Relaxed point defects in Cd4OS3 (Pmn21)

Each is one defect in a periodic cell, named by the atoms that it adds and removes. Nearby atoms may have rearranged, and its site needn't be the most stable one. Unless it was free, the lattice is the bulk crystal's, which may come from another functional.

Bi in place of one S atom (BiCd24O6S17, charge +1), loosely relaxed in r2SCAN:
48
Lattice="0 6.9588 -6.5066 8.0312 0 -6.5066 -8.0312 -6.9588 -6.5066" pbc="T T T"
Cd -0.52 -1.575 -16.957
Cd 2.641 2.33 -16.534
Bi 0.469 0.775 -15.488
S -2.217 -2.383 -15.412
Cd -3.909 1.217 -13.353
Cd 4.027 1.318 -13.37
Cd 6.08 4.723 -13.241
Cd 0.056 -6.061 -12.953
Cd 1.785 -2.111 -13.005
Cd -1.843 -2.197 -12.885
Cd 0.062 0.884 -12.678
S -1.946 -4.662 -12.298
S -4.026 -1.05 -12.239
S -1.953 2.318 -12.241
S 2.073 2.358 -12.174
O -0.031 -1.243 -12.11
Cd -0.075 -1.397 -9.92
Cd -2.231 -4.933 -9.834
Cd 3.883 -0.843 -9.827
Cd 5.789 2.186 -9.774
Cd 3.925 6.03 -9.771
Cd -5.93 -4.828 -9.709
Cd -3.988 -0.886 -9.7
Cd -1.931 2.218 -9.699
Cd 2.216 2.277 -9.672
S -6.349 -1.724 -9.055
O -4.086 -5.782 -9.049
S -2.144 -2.515 -8.988
S 2.045 -2.379 -9.01
S 0.126 0.97 -8.991
O -3.765 1.203 -9.05
O 4.001 1.182 -8.994
S 1.937 4.693 -9.01
Cd 4.023 1.252 -6.798
Cd 1.822 -2.224 -6.468
Cd 0.037 0.931 -6.454
Cd 1.869 4.764 -6.493
Cd -1.861 -2.212 -6.445
S -5.972 -4.564 -6.008
O -0.074 5.705 -5.995
S -4.039 -1.018 -5.853
O -0.009 -1.174 -5.798
S 4.012 -1.064 -5.79
S -1.944 2.362 -5.784
S 2.02 2.362 -5.692
Cd -0.044 -1.184 -3.59
S -2.124 -2.267 -2.702
S -0.058 1.119 -2.499

Bi in place of one S atom (BiCd24O6S17, charge +3), loosely relaxed in r2SCAN:
48
Lattice="0 6.9588 -6.5066 8.0312 0 -6.5066 -8.0312 -6.9588 -6.5066" pbc="T T T"
Cd 2.819 2.638 -16.487
Bi 0 0.076 -15.755
S -1.715 -1.898 -15.541
Cd -3.963 1.24 -13.284
Cd 4.079 1.318 -13.321
Cd 6.046 4.847 -13.252
Cd -1.793 -2.197 -12.952
Cd 1.821 -2.153 -12.968
Cd 0.04 0.88 -12.959
Cd -0.005 -6.238 -12.462
S -1.998 -4.627 -12.264
S -3.985 -1.084 -12.29
S -1.934 2.304 -12.293
S 2.012 2.313 -12.328
O -0.002 -1.207 -12.186
Cd -0.092 -1.246 -10.017
Cd -2.766 -4.294 -9.943
Cd 4.145 6.085 -9.858
Cd -4.036 -0.766 -9.775
Cd -1.938 2.198 -9.756
Cd 2.155 2.274 -9.821
Cd 3.796 -0.824 -9.721
Cd 5.798 1.903 -9.705
Cd -6.028 -5.165 -9.589
S 2.127 4.725 -9.182
S -6.284 -1.827 -9.065
O -4.049 -5.751 -9.009
O -3.853 1.29 -9.014
S 1.907 -2.298 -8.93
S -2.143 -2.187 -8.879
S 0.118 1.061 -8.942
O 3.916 1.255 -8.942
Cd 3.924 1.329 -6.744
Cd 1.956 4.832 -6.716
Cd 1.748 -2.208 -6.376
Cd 0.009 0.905 -6.445
Cd -1.891 -2.185 -6.308
O -0.016 5.493 -5.981
S -6.046 -4.619 -5.807
S -4.063 -0.977 -5.753
S 3.954 -1.01 -5.848
O -0.045 -1.135 -5.673
S -1.905 2.453 -5.615
S 1.904 2.443 -5.526
Cd 0.007 4.058 -4.313
Cd -0.043 -1.203 -3.462
S -2.184 -2.289 -2.708
S -0.135 1.048 -2.152

Bi in place of one S atom (BiCd24O6S17, charge +2, atomic moments summing to 0.7 μB), loosely relaxed in r2SCAN:
48
Lattice="0 6.9588 -6.5066 8.0312 0 -6.5066 -8.0312 -6.9588 -6.5066" pbc="T T T"
Cd 2.534 2.406 -16.368
Bi 0.26 0.289 -15.845
S -1.859 -2.208 -15.53
Cd -3.946 1.241 -13.266
Cd 4.09 1.336 -13.305
Cd 6.043 4.79 -13.253
Cd -1.767 -2.203 -12.966
Cd 0.074 0.873 -13.043
Cd 1.836 -2.152 -12.933
Cd 0.014 -6.223 -12.628
S -3.967 -1.089 -12.277
S -1.893 2.293 -12.322
S 2.014 2.326 -12.299
S -1.988 -4.647 -12.242
O 0.007 -1.189 -12.187
Cd -0.051 -1.223 -10.009
Cd -2.707 -4.387 -9.902
Cd -2.018 2.204 -9.791
Cd 2.127 2.266 -9.789
Cd 4.171 6.062 -9.826
Cd -4.017 -0.812 -9.746
Cd 3.871 -0.813 -9.731
Cd 5.707 2.249 -9.564
Cd -6.044 -5.061 -9.533
S 2.101 4.734 -9.185
O -4.08 -5.769 -8.993
S 1.961 -2.305 -8.967
S -6.265 -1.887 -9.03
O -3.861 1.253 -9.003
S -2.098 -2.236 -8.901
S 0.059 1.081 -8.935
O 3.893 1.249 -8.922
Cd 3.909 1.318 -6.724
Cd 1.974 4.811 -6.713
Cd 1.762 -2.202 -6.416
Cd -0.018 0.935 -6.424
Cd -1.881 -2.192 -6.324
O -0.01 5.509 -6.024
S -6.031 -4.613 -5.847
S -4.044 -0.977 -5.767
S 3.968 -1.021 -5.83
O -0.034 -1.133 -5.708
S -1.924 2.441 -5.603
S 1.897 2.454 -5.515
Cd -0.026 4.192 -4.278
Cd -0.042 -1.168 -3.495
S -2.147 -2.292 -2.714
S -0.188 1.068 -2.248

Bi in place of one S atom (BiCd48O12S35, charge -1), relaxed in r2SCAN:
96
Lattice="8.0312 6.9588 -6.5066 -8.0312 6.9588 -6.5066 0 13.9175 6.5066" pbc="T T T"
Cd -0.014 12.447 -10.141
Cd -0.004 19.589 -10.103
S -0.011 21.938 -9.08
S -2.093 11.481 -9.013
S 2.067 11.483 -9.011
Bi -0.009 14.983 -9.047
Cd -3.995 8.199 -6.837
Cd 3.975 8.203 -6.84
Cd -3.938 15.21 -6.85
Cd 3.911 15.208 -6.848
Cd -0.011 21.726 -6.551
Cd -0.01 7.834 -6.526
Cd -1.81 11.683 -6.499
Cd 1.788 11.687 -6.497
Cd -1.848 18.623 -6.524
Cd 1.829 18.625 -6.521
Cd -0.018 14.77 -6.28
S -6.018 9.336 -5.881
S 5.997 9.337 -5.881
O -0.012 26.542 -5.862
S -1.972 9.245 -5.756
S 1.952 9.247 -5.758
S -3.98 12.878 -5.818
S 3.96 12.876 -5.815
O -0.01 19.65 -5.799
S -1.978 23.144 -5.804
S 1.955 23.144 -5.803
O -0.013 12.636 -5.643
S -2.006 16.27 -5.634
S 1.975 16.268 -5.637
Cd -0.008 19.614 -3.596
Cd -0.01 5.751 -3.537
Cd -0.007 12.632 -3.454
Cd -5.712 9.323 -3.325
Cd 5.69 9.319 -3.329
Cd -3.947 13.112 -3.291
Cd 3.94 13.107 -3.288
Cd -2.219 23.014 -3.276
Cd 2.195 23.016 -3.274
Cd -4.132 6.116 -3.226
Cd 4.109 6.117 -3.229
Cd -2.128 9.201 -3.224
Cd 2.104 9.204 -3.226
Cd -5.853 16.112 -3.225
Cd 5.831 16.111 -3.227
Cd -4.025 19.95 -3.232
Cd 4.007 19.952 -3.231
Cd -2.177 16.228 -3.116
Cd 2.154 16.226 -3.119
S -2.081 4.713 -2.574
S 2.061 4.711 -2.575
S -6.008 18.548 -2.55
S 5.989 18.547 -2.553
S -0.012 21.93 -2.555
S -0.011 8.044 -2.474
O -3.952 8.196 -2.532
O 3.929 8.197 -2.534
S -2.068 11.62 -2.452
S 2.056 11.622 -2.451
S -5.936 11.75 -2.536
S 5.929 11.743 -2.54
S -0.011 14.994 -2.483
O -4.001 15.158 -2.479
O 3.979 15.157 -2.481
O -4.053 22.036 -2.535
O 4.031 22.038 -2.537
S -2.019 18.64 -2.414
S 2.002 18.639 -2.415
Cd -4.008 15.136 -0.274
Cd 3.988 15.135 -0.276
Cd -1.871 4.809 -0.043
Cd 1.853 4.807 -0.044
Cd -6.187 18.621 -0.023
Cd 6.165 18.621 -0.027
Cd -0.01 7.875 0.061
Cd -1.851 11.667 0.089
Cd 1.831 11.67 0.09
Cd -0.012 14.806 0.052
Cd -1.861 18.655 0.131
Cd 1.843 18.654 0.131
Cd -0.011 0.876 0.213
O -0.009 5.762 0.7
S -2.03 9.227 0.743
S 2.007 9.229 0.745
S -4.035 12.824 0.746
S 4.016 12.823 0.744
S -4.061 19.813 0.734
S 4.041 19.816 0.732
O -0.011 12.711 0.763
S -1.99 16.208 0.803
S 1.969 16.206 0.801
O -0.009 19.688 0.764
Cd -0.009 12.72 2.979
Cd -2.156 16.154 3.364
Cd 2.136 16.151 3.364
S -0.011 14.984 4.094

Bi in place of one S atom (BiCd48O12S35, atomic moments summing to 0.7 μB), relaxed in r2SCAN:
96
Lattice="8.0312 6.9588 -6.5066 -8.0312 6.9588 -6.5066 0 13.9175 6.5066" pbc="T T T"
Cd -0.008 12.329 -10.298
Cd -0.005 19.584 -10.093
S -2.038 11.59 -9.006
S 2.026 11.594 -9.009
Bi -0.011 14.923 -9.012
S -0.009 21.905 -9.045
Cd 3.976 8.186 -6.851
Cd -3.994 8.184 -6.849
Cd -3.985 15.163 -6.843
Cd 3.973 15.165 -6.844
Cd -0.014 7.83 -6.528
Cd -6.186 11.715 -6.522
Cd -1.815 11.693 -6.462
Cd 1.801 11.697 -6.461
Cd 6.179 11.718 -6.522
Cd -1.844 18.614 -6.513
Cd 1.821 18.614 -6.512
Cd -0.012 21.737 -6.506
Cd -0.006 14.822 -6.206
S -6.031 9.277 -5.867
S 6.015 9.279 -5.862
O -0.009 26.541 -5.94
S -1.979 9.248 -5.782
S 1.954 9.25 -5.786
S -4.006 12.843 -5.795
S 3.994 12.844 -5.797
O -0.012 19.648 -5.798
S -1.974 23.171 -5.775
S 1.951 23.172 -5.766
O -0.009 12.669 -5.654
S -2.039 16.242 -5.661
S 2.027 16.245 -5.661
Cd -0.007 5.671 -3.572
Cd -0.017 19.622 -3.591
Cd -0.007 12.642 -3.453
Cd -5.627 9.207 -3.365
Cd 5.616 9.207 -3.354
Cd -4.051 6.074 -3.254
Cd 4.036 6.072 -3.252
Cd -4.017 13.04 -3.254
Cd 4.001 13.042 -3.256
Cd -4.006 19.974 -3.266
Cd 3.974 19.975 -3.274
Cd -2.091 9.194 -3.239
Cd 2.075 9.194 -3.244
Cd -5.869 16.102 -3.249
Cd 5.85 16.099 -3.248
Cd -2.199 23.081 -3.243
Cd 2.165 23.078 -3.229
Cd -2.214 16.178 -3.131
Cd 2.195 16.182 -3.131
S -5.993 18.551 -2.597
S 5.967 18.552 -2.607
S -0.022 21.941 -2.553
O 4.001 22.058 -2.551
S 2.049 4.649 -2.547
S -2.066 4.651 -2.548
S -0.008 7.974 -2.506
O -3.901 8.147 -2.532
O 3.884 8.146 -2.531
S -5.984 11.595 -2.545
S -2.069 11.608 -2.478
S 2.055 11.607 -2.477
S 5.969 11.6 -2.544
S -0.011 15.009 -2.524
O -4.041 15.108 -2.491
O 4.021 15.108 -2.49
S -2.035 18.609 -2.467
S 2.004 18.612 -2.467
O -4.021 22.057 -2.547
Cd -4.04 15.148 -0.286
Cd 4.013 15.145 -0.284
Cd -6.153 18.612 -0.084
Cd 6.14 18.612 -0.096
Cd -0.004 7.84 0.035
Cd -0.009 14.791 0.002
Cd -0.008 0.865 0.084
Cd -1.851 11.661 0.063
Cd 1.835 11.663 0.063
Cd -1.851 18.639 0.067
Cd 1.833 18.636 0.072
O -0.004 5.739 0.713
S -1.997 9.224 0.73
S 1.985 9.227 0.731
O -0.008 12.701 0.72
S -4.042 12.823 0.705
S 4.023 12.823 0.712
S -1.992 16.199 0.748
O -0.011 19.675 0.733
S -4.041 19.797 0.716
S 4.026 19.796 0.715
S 1.97 16.198 0.757
Cd -0.01 12.688 2.933
Cd -2.183 16.128 3.293
Cd 2.152 16.12 3.305
S -0.016 14.973 4.022
